Relaxed structures: amorphous SiO2/HfO2 with an oxide layer of 75% Nb and 25% Sm

Each slab has the added oxide between SiO2 below and HfO2 above. Learned potentials melted, quenched and relaxed it. DFT then relaxed only its middle, for up to 12 steps.

A slab (Hf24Nb6O114Si24Sm2), relaxed in r2SCAN:
170
Lattice="10.5 0 0 0 10.5 0 0 0 30" pbc="T T F"
O 4.412 6.795 5.457
O 7.144 5.593 5.558
O 6.762 8.245 5.596
O 9.366 8.758 5.605
O 7.743 0.365 5.79
O 1.712 7.989 5.787
O 9.973 4.476 6.039
O 1.966 5.513 5.993
Si 6.051 6.814 5.972
Si 2.872 6.86 6.177
Si 7.913 9.271 6.185
O 7.751 3.126 6.335
Si 8.308 4.665 6.362
Si 0.274 8.526 6.425
O 5.55 1.588 6.466
Si 7.18 1.645 6.666
Si 0.908 4.649 6.898
O 0.64 10.018 6.916
O 3.124 0.401 7.017
O 1.903 3.441 7.421
Si 4.538 0.977 7.584
O 5.881 6.712 7.583
O 10.245 7.582 7.624
O 8.402 5.485 7.759
O 3.268 7.054 7.755
O 7.734 9.245 7.834
Si 1.796 0.036 7.887
O 4.245 4.676 7.959
O 7.498 1.3 8.244
O 0.429 5.288 8.331
Si 4.544 6.226 8.341
Si 3.195 3.532 8.433
Si 9.655 6.299 8.409
O 5.365 10.351 8.434
O 4.045 2.17 8.542
O 1.057 1.199 8.781
Si 6.973 10.341 8.793
O 2.264 9.379 8.932
O 9.361 6.854 9.849
O 2.667 4.061 9.877
O 4.494 6.437 9.915
O 7.38 10.161 10.332
Si 0.991 1.21 10.422
Si 2.693 9.438 10.5
O 6.859 6.805 10.663
O 4.288 9.295 10.741
O 2.328 0.451 10.967
O 0.85 2.68 10.991
Si 8.386 6.854 11.102
O 10.293 0.449 11.217
Si 5.436 6.251 11.203
Si 1.983 3.789 11.327
O 2.006 8.333 11.518
O 5.574 4.81 11.802
O 8.578 8.283 11.818
Si 7.713 9.637 11.831
O 1.016 4.94 12.007
O 8.855 5.585 11.98
Si 4.837 8.904 12.205
O 4.831 7.304 12.321
O 3.094 3.362 12.364
O 6.294 9.448 12.552
Si 10.117 0.3 12.845
Si 10.257 5.548 12.789
O 8.508 0.066 12.883
Si 1.304 8.187 12.985
O 0.156 7.08 13.06
O 0.636 9.614 13.314
O 3.932 9.742 13.297
Sm 4.736 4.054 13.616
O 10.351 1.429 13.982
O 9.782 4.887 14.22
O 2.295 7.64 14.23
O 5.359 1.789 14.319
O 7.053 5.344 14.4
Nb 3.986 0.552 14.639
O 2.811 2.064 14.754
O 2.676 4.807 14.775
O 4.685 6.349 14.785
Si 8.367 4.609 14.955
O 8.172 2.996 15.151
Nb 3.04 6.54 15.59
O 2.632 10.035 15.63
Hf 9.812 1.897 15.816
O 10.133 8.951 15.771
O 0.655 3.437 16.033
Nb 2.427 3.382 16.079
O 5.34 4.046 16.103
Hf 6.147 5.844 16.235
O 5.159 10.485 16.16
O 8.332 0.566 16.422
Sm 6.403 2.047 16.39
O 7.084 7.998 16.441
O 8.182 5.135 16.538
Nb 1.151 9.559 16.657
O 0.666 0.849 16.895
O 4.461 7.202 16.992
O 2.054 7.777 17.032
Hf 8.624 9.236 17.08
O 2.835 5.007 17.202
O 3.452 2.067 17.322
Hf 5.517 8.886 17.258
O 9.283 3.093 17.793
O 6.433 5.761 18.35
O 10.247 9.228 18.3
O 6.999 9.725 18.442
O 6.732 3.017 18.535
Nb 8.264 4.434 18.494
O 2.393 9.998 18.499
O 1.533 2.845 18.771
O 8.996 6.174 18.799
Nb 2.928 1.312 18.985
Hf 2.794 7.82 18.983
O 1.351 6.319 19.079
Hf 2.611 4.631 19.203
O 4.74 8.613 19.198
O 4.659 0.812 19.662
O 3.928 3.221 19.811
O 3.887 6.176 19.767
O 9.737 0.908 20.238
Hf 5.798 2.685 20.244
O 9.35 4.192 20.23
Hf 5.84 6.319 20.152
Hf 6.075 9.82 20.247
Hf 0.153 2.617 20.288
Hf 10.296 6.179 20.307
Hf 0.191 9.637 20.27
O 1.824 1.12 20.66
O 6.652 4.551 20.732
O 9.694 8.036 20.694
O 1.898 8.392 20.656
O 6.916 1.065 20.811
O 1.415 4.476 20.82
O 6.795 7.989 20.775
O 0.444 2.785 22.394
O 5.69 2.787 22.418
O 0.443 6.284 22.394
O 5.689 6.286 22.416
O 0.443 9.784 22.394
O 5.689 9.785 22.418
O 2.972 2.779 22.603
O 8.217 2.788 22.601
O 2.971 6.28 22.6
O 8.216 6.285 22.602
O 2.972 9.781 22.603
O 8.214 9.786 22.604
Hf 1.858 1.03 22.882
Hf 7.102 1.037 22.899
Hf 1.857 4.53 22.879
Hf 7.102 4.535 22.9
Hf 1.857 8.031 22.879
Hf 7.102 8.034 22.899
Hf 4.437 2.779 24.001
Hf 9.694 2.785 23.981
Hf 4.436 6.28 23.998
Hf 9.694 6.284 23.981
Hf 4.438 9.78 24.001
Hf 9.693 9.784 23.981
O 0.485 1.034 24.349
O 0.488 4.531 24.349
O 0.487 8.035 24.348
O 3.289 1.029 24.422
O 5.732 1.034 24.373
O 8.546 1.038 24.416
O 3.29 4.53 24.416
O 5.733 4.533 24.375
O 8.548 4.537 24.417
O 3.289 8.029 24.417
O 5.733 8.031 24.374
O 8.547 8.034 24.416

A slab (Hf24Nb6O114Si24Sm2), relaxed in r2SCAN:
170
Lattice="10.5 0 0 0 10.5 0 0 0 30" pbc="T T F"
O 4.008 6.889 5.416
O 1.86 5.415 5.542
O 0.987 2.714 5.554
O 1.375 8.033 5.6
O 0.278 0.039 5.746
O 5.607 4.732 5.786
O 6.736 7.254 5.801
Si 2.464 6.873 6.012
O 9.162 8.438 5.954
O 5.872 1.86 6.137
Si 5.41 6.345 6.11
Si 0.933 4.253 6.175
O 9.908 4.815 6.281
Si 0.179 8.973 6.253
Si 1.073 1.298 6.405
O 6.916 9.828 6.399
O 2.594 0.757 6.627
Si 6.163 3.413 6.603
O 7.766 3.491 6.622
Si 7.649 8.38 6.591
Si 6.219 0.589 7.134
Si 8.824 4.387 7.421
O 2.664 7.051 7.632
O 1.383 4.031 7.705
O 5.21 6.527 7.708
O 4.829 0.07 7.83
O 0.527 1.597 7.935
O 0.377 8.959 7.851
Si 3.307 0.58 8.082
O 5.564 3.476 8.104
O 8.032 5.595 8.101
O 7.292 1.156 8.246
O 7.77 8.082 8.202
Si 3.836 6.4 8.559
O 3.392 2.081 8.704
Si 0.557 3.048 8.684
O 9.531 3.603 8.662
O 3.46 4.846 8.682
Si 4.21 3.451 8.968
O 2.446 10.055 9.044
Si 7.955 6.797 9.169
Si 1.013 9.402 9.274
Si 7.415 1.111 9.878
O 9.386 6.753 9.872
O 4.142 6.995 10.037
O 0.362 0.058 10.245
O 0.923 2.707 10.179
O 1.095 8.105 10.183
O 6.764 6.7 10.274
O 8.332 2.277 10.531
O 5.914 0.996 10.59
O 4.302 3.369 10.584
O 7.874 10.181 10.644
Si 5.421 7.248 11.023
Si 10.461 7.252 10.971
Si 0.973 1.325 11.05
O 5.531 8.859 11.208
O 0.861 6.02 11.478
Si 6.393 10.175 11.461
O 2.509 1.382 11.57
Si 3.354 2.817 11.791
Si 9.068 2.605 11.96
O 9.883 3.986 12.012
O 2.182 3.895 12.091
O 9.694 8.036 12.107
O 10.27 1.453 12.195
Si 0.821 4.707 12.366
O 5.251 6.617 12.528
O 4.341 2.69 13.034
O 6.729 10.433 13.01
O 8.007 2.444 13.135
Sm 9.229 9.774 13.217
O 0.821 4.999 13.95
O 0.768 9.801 14.213
Hf 6.847 1.514 14.443
O 5.745 4.332 14.399
Nb 5.452 6.106 14.405
O 7.184 6.697 14.764
O 2.267 2.862 14.903
Nb 4.107 3.088 14.974
O 3.551 5.721 15.005
O 9.441 8.202 14.977
O 8.112 0.191 15.217
O 4.981 1.45 15.174
O 10.045 2.212 15.41
Nb 0.567 3.731 15.384
O 9.38 4.86 15.642
Nb 0.677 8.829 15.726
O 2.446 8.027 15.782
Nb 8.805 6.546 15.97
O 7.366 2.573 16.211
Si 3.335 6.738 16.321
O 4.999 6.994 16.429
Hf 8.935 1.182 16.738
O 4.638 3.574 16.696
O 0.033 7.122 16.841
O 0.176 10.236 16.928
O 1.197 3.936 17.068
O 7.669 6.281 17.382
O 2.647 6.244 17.692
Hf 6.176 3.083 17.902
O 7.39 1.071 18.16
O 10.014 1.677 18.473
Hf 6.042 6.985 18.482
O 7.284 8.693 18.475
O 4.745 8.66 18.65
O 1.987 8.815 18.607
O 4.98 1.61 18.696
O 5.327 5.053 18.709
O 1.977 1.492 18.756
O 10.337 5.157 18.802
Hf 0.871 6.971 18.78
Hf 0.792 3.275 18.911
O 10.092 8.684 18.914
Hf 6.06 10.233 19.033
Nb 0.872 10.343 19.117
O 7.65 3.709 19.266
O 2.448 3.65 19.927
O 7.533 6.697 20.024
Hf 3.864 5.131 20.14
Hf 3.545 1.696 20.157
Sm 8.462 1.697 20.153
Hf 8.851 5.15 20.161
O 2.363 6.744 20.212
Hf 3.408 8.549 20.174
Hf 8.562 8.493 20.157
O 7.402 10.186 20.508
O 2.256 10.333 20.496
O 10.071 3.396 20.639
O 4.881 6.94 20.569
O 10.05 6.882 20.642
O 4.746 10.4 20.63
O 10.144 10.495 20.591
O 4.797 3.334 20.722
O 3.679 1.624 22.306
O 8.93 1.627 22.295
O 3.679 5.123 22.306
O 8.933 5.129 22.292
O 3.676 8.631 22.306
O 8.929 8.638 22.292
O 0.961 1.628 22.497
O 6.207 1.625 22.5
O 0.962 5.125 22.494
O 6.207 5.128 22.492
O 0.959 8.63 22.499
O 6.205 8.628 22.493
Hf 5.094 3.376 22.786
Hf 10.347 3.376 22.777
Hf 5.093 6.877 22.787
Hf 10.349 6.877 22.775
Hf 5.091 10.377 22.789
Hf 10.345 10.38 22.779
Hf 2.431 1.625 23.892
Hf 7.685 1.626 23.882
Hf 2.43 5.123 23.89
Hf 7.684 5.128 23.877
Hf 2.429 8.627 23.893
Hf 7.682 8.628 23.878
O 8.978 3.378 24.248
O 8.98 6.88 24.245
O 1.283 3.377 24.313
O 3.728 3.372 24.262
O 6.538 3.38 24.308
O 1.286 6.874 24.308
O 3.728 6.875 24.262
O 6.539 6.879 24.306
O 1.283 10.378 24.313
O 3.727 10.376 24.267
O 6.537 10.375 24.311
O 8.979 10.38 24.255

A slab (Hf24Nb6O114Si24Sm2), relaxed in r2SCAN:
170
Lattice="10.5 0 0 0 10.5 0 0 0 30" pbc="T T F"
O 7.545 0.778 5.324
O 10.329 0.141 5.44
O 1.851 8.677 5.552
O 4.796 1.503 5.668
O 2.276 0.732 5.818
O 6.737 3.185 5.836
O 2.401 5.958 5.77
O 8.548 8.969 6.048
Si 8.825 0.057 6.053
Si 6.364 1.635 6.081
O 4.416 7.71 6.053
Si 1.202 10.078 6.146
O 6.147 5.694 6.248
Si 2.773 7.508 6.206
O 2.776 3.269 6.328
Si 3.366 1.736 6.435
Si 2.027 4.667 6.738
O 0.393 4.509 6.784
Si 6.69 4.343 6.949
O 9.346 6.672 6.989
Si 5.548 6.995 7.01
Si 8.456 7.984 7.314
O 8.212 4.478 7.492
O 6.854 7.806 7.522
O 8.913 0.657 7.585
Si 9.656 5.201 7.6
O 6.475 1.238 7.664
O 0.888 9.844 7.736
O 2.497 7.604 7.805
O 3.584 1.217 7.951
O 5.593 3.934 8.091
O 2.55 5.073 8.226
O 4.798 6.534 8.37
Si 7.773 1.135 8.647
O 9.142 8.653 8.618
Si 3.217 6.475 8.716
Si 0.05 9.358 9.038
O 10.115 5.268 9.147
O 8.283 2.508 9.328
Si 3.757 1.371 9.521
Si 5.378 3.745 9.687
O 7.303 0.192 9.89
O 5.14 2.148 9.915
O 2.504 2.278 10.026
O 0.884 8.317 9.993
O 10.147 0.008 10.137
O 4.041 4.378 10.347
O 3.14 6.828 10.263
O 3.81 10.459 10.274
O 6.713 4.278 10.424
Si 7.955 3.274 10.747
Si 10.391 5.026 10.708
Si 2.728 3.604 10.95
O 1.396 4.495 10.907
O 9.282 4.004 11.267
Si 7.153 0.57 11.473
O 10.265 6.432 11.484
Si 0.698 7.737 11.509
Si 9.938 10.36 11.745
O 7.477 2.122 11.757
Si 3.513 7.193 11.797
Si 4.23 10.168 11.829
O 4.322 8.575 11.951
O 5.748 0.174 12.117
O 8.387 10.303 12.24
O 10.413 8.912 12.344
O 0.29 1.071 12.378
O 2.018 7.443 12.381
O 2.937 3.061 12.454
O 7.509 7.268 12.477
O 4.413 6.116 12.564
O 3.142 0.36 12.794
O 6.954 4.566 13.203
Nb 6.293 6.15 13.222
Nb 1.792 1.736 13.297
O 0.907 3.184 14.14
Sm 8.738 8.188 14.281
O 10.319 6.802 14.933
O 1.652 1.025 15.044
O 6.72 6.906 14.983
O 9.741 9.868 15.425
Nb 0.509 2.769 16.037
O 1.698 8.316 16.131
O 9.415 1.93 16.263
O 4.859 8.227 16.333
O 7.47 8.874 16.324
Si 6.377 7.643 16.416
Hf 0.995 10.171 16.426
Nb 0.814 6.488 16.454
O 0.611 4.568 16.565
Hf 8.377 0.068 17.045
O 2.898 10.121 17.341
O 1.478 1.987 17.404
O 2.708 6.442 17.396
Nb 3.346 8.286 17.51
O 6.824 1.118 17.628
O 6.569 6.624 17.605
O 10.197 6.954 17.76
O 10.198 10.442 17.913
Sm 3.19 1.261 18.975
O 4.529 7.842 19.06
O 1.989 8.224 19.104
O 5.112 2.538 19.196
O 8.176 10.236 19.271
O 8.294 5.073 19.447
O 5.039 10.429 19.381
O 8.299 2.239 19.491
O 4.764 5.275 19.529
O 8.264 7.579 19.513
Nb 6.514 1.251 19.556
O 1.282 5.393 19.573
Hf 6.594 6.37 19.599
Hf 9.895 6.396 19.736
O 1.33 0.327 19.82
Hf 9.945 0.963 19.757
Hf 3.069 6.424 19.789
O 2.932 2.826 20.615
O 10.333 2.701 20.755
Hf 8.302 3.716 20.934
Hf 4.828 3.77 20.891
O 10.279 7.959 20.927
Hf 8.216 8.99 20.934
Hf 1.511 9.144 20.911
Hf 4.788 9.111 20.931
Hf 1.352 3.961 21.029
O 6.394 7.841 21.044
O 6.54 2.568 21.161
O 3.131 7.818 21.268
O 6.595 5.083 21.363
O 9.985 5.151 21.443
O 3.2 10.379 21.427
O 6.626 10.411 21.352
O 9.831 10.41 21.41
O 3.093 5.172 21.471
O 1.322 3.979 23.078
O 4.824 3.979 23.075
O 8.326 3.981 23.073
O 1.315 9.23 23.07
O 4.824 9.229 23.07
O 8.335 9.231 23.07
O 1.323 1.258 23.265
O 4.824 1.254 23.266
O 8.326 1.257 23.262
O 1.321 6.505 23.266
O 4.822 6.504 23.267
O 8.323 6.507 23.262
Hf 3.071 0.143 23.553
Hf 6.576 0.142 23.552
Hf 10.074 0.138 23.555
Hf 3.07 5.39 23.56
Hf 6.573 5.391 23.557
Hf 10.071 5.388 23.558
Hf 1.323 2.724 24.66
Hf 4.824 2.726 24.657
Hf 8.326 2.724 24.655
Hf 1.32 7.978 24.654
Hf 4.823 7.976 24.654
Hf 8.325 7.976 24.653
O 3.073 4.019 25.033
O 6.575 4.019 25.028
O 10.069 4.016 25.031
O 3.069 9.27 25.021
O 6.576 9.269 25.022
O 10.074 9.268 25.033
O 3.073 1.578 25.081
O 6.575 1.577 25.08
O 10.073 1.573 25.083
O 3.071 6.83 25.082
O 6.573 6.829 25.08
O 10.07 6.825 25.082

A slab (Hf24Nb6O114Si24Sm2), relaxed in r2SCAN:
170
Lattice="10.5 0 0 0 10.5 0 0 0 30" pbc="T T F"
O 3.939 5.173 5.449
O 6.318 6.711 5.426
O 8.316 8.392 5.604
O 9.181 1.003 5.746
O 1.421 1.264 5.68
O 1.202 4.577 5.744
O 3.978 0.631 5.88
O 8.992 4.563 5.942
O 5.67 9.144 5.912
O 0.269 9.429 5.88
O 10.44 6.802 5.952
O 6.534 1.057 6.105
Si 5.37 5.598 6.117
Si 6.825 8.054 6.187
Si 0.126 0.5 6.263
O 6.305 4.277 6.274
Si 2.709 4.539 6.336
Si 9.786 8.22 6.311
Si 10.389 5.257 6.425
Si 2.78 1.459 6.549
Si 5.329 0.082 6.555
O 3.137 3.019 6.634
Si 7.97 1.132 6.827
Si 7.769 4.099 6.932
O 8.038 2.604 7.462
O 4.993 6.322 7.518
O 2.613 5.385 7.721
O 7.034 8.044 7.816
O 0.086 0.824 7.876
O 9.595 8.329 7.926
O 8.042 10.459 7.939
O 2.591 0.856 8.05
O 10.423 5.112 8.059
O 5.168 0.045 8.178
O 7.86 4.992 8.282
Si 8.206 8.943 8.505
Si 3.793 6.082 8.561
Si 1.27 0.757 8.977
Si 9.235 4.966 9.151
O 3.266 7.368 9.377
O 4.48 5.065 9.637
Si 5.109 10.381 9.78
O 1.322 9.939 9.908
O 1.317 2.031 9.988
O 8.064 8.637 10.069
O 9.332 3.714 10.164
O 9.223 6.279 10.156
O 5.175 8.834 10.306
O 3.715 0.388 10.449
O 6.36 0.697 10.38
O 6.729 6.211 10.637
Si 8.029 7.166 10.803
Si 3.936 7.889 10.778
Si 5.318 5.497 10.957
Si 2.414 10.148 11.114
Si 1.632 2.188 11.588
Si 9.254 3.207 11.709
O 4.426 6.654 11.667
O 2.858 8.709 11.666
O 8.192 1.976 11.75
Si 6.853 1.08 11.882
O 3.06 2.92 11.878
O 5.439 4.203 11.883
O 1.8 0.668 12.196
O 0.285 2.85 12.175
O 8.129 7.642 12.365
O 5.529 1.757 12.576
Si 4.538 3.049 12.589
O 7.308 10.242 12.67
O 8.722 4.259 12.819
Si 7.393 8.769 13.309
O 5.887 8.359 13.735
O 4.213 3.53 14.1
O 3.785 6.412 14.425
O 8.344 8.769 14.646
Nb 8.565 4.019 14.753
O 7.255 2.674 14.98
O 7.747 5.957 15.055
O 10.248 5.498 15.206
O 9.954 2.999 15.265
Nb 9.518 7.163 15.268
Nb 4.812 7.88 15.264
Nb 3.963 4.827 15.475
O 0.656 8.16 15.479
O 3.943 9.287 15.858
O 2.484 4.257 16.306
O 5.548 4.163 16.448
O 6.468 7.923 16.381
O 6.541 0.568 16.659
O 4.586 6.463 16.717
O 9.624 10.169 16.652
O 8.101 4.21 16.806
Hf 7.75 9.495 16.805
O 1.809 0.311 16.86
Nb 6.961 2.472 16.949
Hf 6.742 5.85 16.957
O 9.047 7.474 16.991
Nb 0.777 9.378 17
Sm 0.341 3.967 17.118
Sm 3.786 0.077 18.026
O 8.373 2.044 18.024
O 2.505 8.581 18.264
O 5.663 2.501 18.456
O 7.779 5.961 18.645
O 3.115 2.176 18.739
O 0.013 5.693 18.735
O 7.855 8.988 18.718
O 0.42 2.395 18.76
O 2.745 5.473 18.751
O 5.375 5.52 18.848
O 0.069 8.909 18.801
O 5.157 8.88 18.781
Hf 3.961 7.203 19.011
Hf 3.965 3.904 19.146
Hf 9.215 7.324 19.199
Hf 9.25 2.178 19.953
O 2.529 0.089 20.112
O 7.792 0.749 20.295
Hf 1.689 1.955 20.29
O 7.724 3.584 20.325
Hf 1.289 5.481 20.304
Hf 1.457 8.937 20.285
Hf 6.514 9.037 20.287
Hf 6.281 1.989 20.383
Hf 6.752 5.5 20.369
O 2.573 7.274 20.519
O 2.554 3.82 20.618
O 5.266 7.287 20.74
O 7.809 7.329 20.695
O 5.274 0.27 20.76
O 0 0.672 20.772
O 5.201 3.832 20.802
O 0.026 7.283 20.809
O 10.463 3.737 20.85
O 1.179 2.071 22.448
O 6.43 2.072 22.45
O 1.18 5.58 22.445
O 6.43 5.577 22.449
O 1.181 9.078 22.447
O 6.43 9.078 22.449
O 3.902 2.081 22.643
O 9.152 2.082 22.643
O 3.903 5.58 22.644
O 9.151 5.581 22.642
O 3.902 9.08 22.642
O 9.154 9.079 22.642
Hf 5.018 0.33 22.932
Hf 10.268 0.331 22.93
Hf 5.017 3.831 22.936
Hf 10.265 3.832 22.932
Hf 5.017 7.332 22.933
Hf 10.268 7.33 22.93
Hf 2.432 2.078 24.032
Hf 7.682 2.078 24.034
Hf 2.431 5.58 24.031
Hf 7.683 5.58 24.034
Hf 2.432 9.079 24.032
Hf 7.684 9.079 24.033
O 1.139 0.33 24.404
O 6.39 0.331 24.405
O 1.139 3.832 24.401
O 6.389 3.829 24.407
O 1.138 7.332 24.404
O 6.389 7.333 24.405
O 3.579 0.33 24.456
O 8.83 0.329 24.456
O 3.58 3.829 24.459
O 8.83 3.831 24.459
O 3.58 7.329 24.457
O 8.831 7.328 24.458

A slab (Hf24Nb6O114Si24Sm2), relaxed in r2SCAN:
170
Lattice="10.5 0 0 0 10.5 0 0 0 30" pbc="T T F"
O 1.486 5.811 5.34
O 1.448 0.438 5.634
O 2.027 2.975 5.596
O 0.643 8.482 5.697
O 9.312 0.175 6.015
O 3.98 1.221 6.012
O 10.128 4.132 6.093
Si 1.259 4.335 6.054
O 6.756 0.891 6.177
Si 1.515 7.2 6.249
Si 2.407 1.551 6.33
O 5.111 9.277 6.258
Si 0.287 9.986 6.256
O 3.102 7.544 6.463
Si 5.26 0.381 6.582
Si 8.188 0.898 6.989
Si 4.492 8.036 7.141
O 8.543 2.497 7.316
Si 9.067 4.085 7.349
O 7.865 5.227 7.27
O 5.612 6.841 7.337
O 1.867 4.511 7.557
O 0.76 6.857 7.656
O 0.387 9.993 7.879
O 2.063 1.444 7.96
Si 6.961 6.324 8.135
O 5.217 0.581 8.183
O 8.077 10.421 8.334
Si 0.943 5.465 8.477
O 10.018 4.666 8.6
O 7.754 7.709 8.568
O 4.125 8.691 8.598
Si 0.948 0.635 8.881
Si 7.727 9.186 9.29
Si 4.861 9.972 9.291
O 6.759 5.586 9.528
O 10.201 1.216 9.772
O 6.256 9.374 9.879
O 1.243 5.874 10.036
O 1.775 10.286 9.967
O 4.121 0.007 10.532
O 8.8 9.445 10.486
Sm 8.519 5.69 10.85
Si 9.522 0.33 11.038
O 1.812 8.148 11.426
Si 1.556 6.563 11.509
Si 1.629 9.761 11.489
O 8.659 3.807 11.762
O 4.404 2.017 11.884
O 8.616 1.265 11.961
O 0.18 10.233 11.988
Si 4.143 0.435 12.061
O 2.784 5.805 12.178
O 5.003 4.508 12.412
O 0.202 6.35 12.441
O 2.66 10.477 12.508
O 7.696 6.539 12.597
Si 8.317 2.653 12.794
Si 5.144 2.994 12.919
O 5.259 10.145 12.927
O 6.692 2.546 13.148
Si 4.102 5.66 13.125
O 4.837 7.113 13.18
Si 10.35 6.853 14
O 9.738 8.317 13.988
Si 7.584 6.425 14.174
Nb 5.161 8.696 14.217
O 4.498 2.578 14.345
O 8.927 2.928 14.282
O 7.877 0.292 14.427
O 3.732 5.111 14.598
O 9.152 5.911 14.702
O 7.221 7.981 14.703
O 6.555 5.355 14.772
O 3.483 9 14.761
O 1.17 6.765 14.939
Nb 8.669 9.447 15.232
O 2.235 1.584 15.258
Sm 6.337 1.715 15.487
O 1.077 4.258 15.608
O 10.398 10.211 15.64
Hf 3.125 3.373 15.749
O 5.512 10.134 15.76
O 4.968 7.533 16.037
Hf 9.394 3.748 16.084
Si 1.455 5.739 16.174
Hf 5.316 5.584 16.39
Nb 1.099 0.849 16.489
O 10.285 2.158 16.641
O 4.886 3.585 16.663
O 7.63 2.975 16.791
O 2.978 5.635 16.83
Hf 4.091 9.198 16.795
O 2.14 9.692 17.032
O 8.021 9.665 16.996
O 7.317 6.023 17.133
O 2.41 2.606 17.612
O 0.696 6.022 17.552
O 9.327 4.104 18.26
O 3.971 0.128 18.396
O 5.078 5.929 18.436
O 6.457 0.926 18.463
O 3.579 8.1 18.548
O 1.044 0.702 18.585
O 6.319 8.268 18.559
O 8.859 0.992 18.751
Hf 7.589 2.747 18.798
Hf 2.425 6.31 18.808
O 8.786 8.009 18.777
Nb 7.365 6.564 18.857
O 1.23 8.107 18.887
Nb 7.62 9.852 18.91
Nb 2.204 9.726 19.118
Si 2.388 2.928 19.197
O 3.105 4.379 19.372
O 7.087 4.651 19.368
O 0.876 2.958 19.893
Hf 4.949 0.924 19.993
O 5.761 2.787 20.015
Hf 9.999 4.548 20.059
Hf 5.149 4.792 20.112
Hf 10.233 1.065 20.157
O 0.846 6.058 20.192
Hf 10.215 7.913 20.195
Hf 4.94 8.061 20.156
O 3.199 2.03 20.285
O 6.178 9.819 20.403
O 8.828 6.25 20.513
O 8.815 9.781 20.542
O 8.835 2.775 20.594
O 3.586 6.463 20.615
O 6.213 6.558 20.598
O 3.52 9.687 20.639
O 0.841 9.82 20.584
O 9.914 1.03 22.248
O 4.667 1.021 22.26
O 4.671 4.523 22.257
O 9.916 4.528 22.251
O 4.671 8.016 22.263
O 9.918 8.025 22.252
O 2.14 1.016 22.444
O 2.141 4.516 22.445
O 7.387 1.031 22.451
O 7.389 4.533 22.456
O 2.145 8.015 22.451
O 7.389 8.028 22.455
Hf 3.257 2.768 22.737
Hf 8.502 2.78 22.736
Hf 3.259 6.264 22.741
Hf 8.504 6.279 22.74
Hf 3.257 9.767 22.742
Hf 8.502 9.78 22.735
Hf 0.667 1.018 23.832
Hf 5.918 1.026 23.845
Hf 0.668 4.516 23.835
Hf 5.918 4.526 23.847
Hf 0.669 8.017 23.836
Hf 5.92 8.023 23.849
O 4.624 2.775 24.214
O 9.875 2.776 24.208
O 4.621 6.267 24.222
O 9.873 6.274 24.213
O 4.621 9.773 24.221
O 9.871 9.78 24.206
O 1.816 2.765 24.258
O 7.067 2.777 24.267
O 1.813 6.263 24.259
O 7.066 6.279 24.273
O 1.812 9.766 24.259
O 7.064 9.777 24.264
